Relaxed structures: P42/mnm MoO2(100) on R-3 MgPdF6(01-12)

2 cells of MoO2(100) on 1 of MgPdF6(01-12), with [010] along [2-1-10]; the film is strained by −1.1% and −1.9% in the plane and +1.5% along its normal. The learned potential PET-MAD placed the film on the substrate, for up to three pairs of terminations. DFT then relaxed up to 6 Å on each side of the interface, with the rest of the substrate held and the rest of the film rigid, and the same atoms of each slab alone.

The interface (36 F, 6 Mg, 10 Mo, 20 O and 6 Pd atoms), relaxed in r2SCAN+rVV10:
78
Lattice="4.859 0 0 0 5.3086 0 0 0 48" pbc="T T F"
F 4.172 2.333 6.891
F 0.878 0.51 8.074
F 1.552 3.158 8.077
Pd 0.008 2.142 8.607
Mg 2.35 4.762 8.825
F 3.323 1.123 9.116
F 4.024 3.791 9.124
F 0.721 1.931 10.426
F 1.63 4.591 10.594
F 3.959 0.047 11.73
F 3.241 2.742 11.753
Mg 0.004 1.725 12.271
Pd 2.421 4.377 12.325
F 1.609 0.714 12.85
F 0.874 3.404 12.864
F 4.123 1.514 14.134
F 3.165 4.155 14.07
F 1.556 2.265 15.34
F 0.82 4.954 15.354
Pd 0 1.292 15.888
Mg 2.429 3.946 15.888
F 3.303 0.319 16.436
F 4.039 2.938 16.422
F 0.736 1.07 17.642
F 1.694 3.737 17.707
F 3.25 1.869 18.927
F 3.986 4.488 18.913
Mg 0 0.861 19.461
Pd 2.429 3.515 19.461
F 0.874 2.543 20.009
F 1.609 5.162 19.995
F 3.165 3.293 21.215
F 4.123 0.653 21.279
F 1.556 1.403 22.485
F 0.82 4.093 22.499
Pd 0.007 0.429 23.026
Mg 2.429 3.083 23.064
F 4.05 2.066 23.582
F 3.325 4.769 23.604
F 0.757 0.2 24.768
F 1.716 2.941 24.88
F 3.211 1.019 26.175
F 3.99 3.639 26.218
Mg 4.857 0.01 26.549
Pd 2.412 2.685 26.725
F 0.746 1.75 26.985
F 1.516 4.305 27.348
O 3.983 5.107 28.596
O 3.138 2.543 28.686
F 1.105 1.278 29.213
Mo 4.202 1.362 29.807
Mo 3.95 3.83 29.985
O 0.114 5.208 31.037
O 0.159 2.626 31.103
O 2.707 1.229 31.164
O 2.555 3.872 31.205
Mo 1.63 0.026 32.336
Mo 1.651 2.436 32.364
O 0.652 3.891 33.422
O 0.588 1.224 33.507
O 3.042 2.543 33.729
O 3.034 5.217 33.717
Mo 4.082 1.225 34.826
Mo 4.082 3.88 34.826
O 0.295 2.552 35.93
O 0.295 5.206 35.93
O 2.732 1.223 36.268
O 2.732 3.877 36.268
Mo 1.633 2.55 37.286
Mo 1.633 5.205 37.286
O 0.562 1.224 38.452
O 0.562 3.879 38.452
O 2.912 2.554 38.88
O 2.912 5.208 38.88
Mo 4.091 1.226 39.741
Mo 4.091 3.88 39.741
O 4.284 2.553 41.098
O 4.284 5.208 41.098

The strained slab of P42/mnm MoO2(100) alone (10 Mo and 20 O atoms), relaxed in r2SCAN+rVV10:
30
Lattice="4.859 0 0 0 5.3086 0 0 0 25.6" pbc="T T F"
O 3.825 2.582 6.611
O 3.814 5.179 6.615
Mo 4.151 1.228 7.922
Mo 4.116 3.879 7.998
O 0.564 2.547 8.652
O 0.561 5.214 8.651
O 2.909 1.226 9.27
O 2.795 3.88 9.322
Mo 1.704 0.018 10.363
Mo 1.704 2.433 10.363
O 0.607 3.88 11.301
O 0.519 1.226 11.373
O 2.988 2.538 11.777
O 2.988 5.22 11.777
Mo 4.102 1.225 12.825
Mo 4.102 3.88 12.825
O 0.315 2.552 13.929
O 0.315 5.206 13.929
O 2.752 1.223 14.266
O 2.752 3.877 14.266
Mo 1.654 2.55 15.285
Mo 1.654 5.205 15.285
O 0.583 1.224 16.451
O 0.583 3.879 16.451
O 2.932 2.554 16.879
O 2.932 5.208 16.879
Mo 4.112 1.226 17.74
Mo 4.112 3.88 17.74
O 4.304 2.553 19.097
O 4.304 5.208 19.097
